Relaxed structures: I-42d CdSnAs2(110) on Fm-3m PbSe(110)

1 cell of CdSnAs2(110) on 2 of PbSe(110), with [1-1-1] along [1-1-2]; the film is strained by +2.5% and +0.4% in the plane and −1.3% along its normal. The learned potential PET-MAD placed the film on the substrate, for up to three pairs of terminations. DFT then relaxed up to 6 Å on each side of the interface, with the rest of the substrate held and the rest of the film rigid, and the same atoms of each slab alone.

The strained slab of I-42d CdSnAs2(110) alone (22 As, 11 Cd and 11 Sn atoms), relaxed in r2SCAN+rVV10:
44
Lattice="4.3452 6.145 0 -4.3452 6.145 0 0 0 35.84" pbc="T T F"
As 2.153 5.542 6.869
As -2.064 5.551 7.169
Cd -0.045 10.461 7.731
Sn 0.155 4.295 7.773
Cd 2.168 6.809 9.229
As -0.006 2.259 9.369
Sn -2.137 6.965 9.366
As 0.047 8.445 9.418
Cd 0.03 3.862 11.538
As -2.149 5.402 11.485
As 2.236 5.389 11.512
Sn 0.053 10.004 11.524
Cd -2.128 6.923 13.633
As 0.049 8.459 13.63
As 0.019 2.284 13.665
Sn 2.201 6.927 13.651
Sn 0.03 3.855 15.775
As -2.123 5.386 15.795
As 2.193 5.357 15.761
Cd 0.044 9.995 15.792
As 0.049 2.314 17.901
Sn -2.145 6.927 17.923
Cd 2.217 6.923 17.905
As 0.019 8.429 17.937
As -2.152 5.357 20.033
Sn 0.03 10 20.046
Cd 0.044 3.849 20.063
As 2.222 5.386 20.066
As 0.019 2.284 22.208
Cd -2.128 6.923 22.176
Sn 2.201 6.927 22.194
As 0.049 8.459 22.173
Sn 0.026 3.852 24.313
As -2.115 5.404 24.326
As 2.188 5.388 24.342
Cd 0.047 10.028 24.293
As 0.041 2.289 26.427
As 0.096 8.425 26.446
Sn -2.108 6.962 26.476
Cd 2.248 6.838 26.608
Cd 0.148 4.3 28.111
Sn -0.048 10.426 28.099
As -2.176 5.55 28.688
As 2.294 5.545 28.95
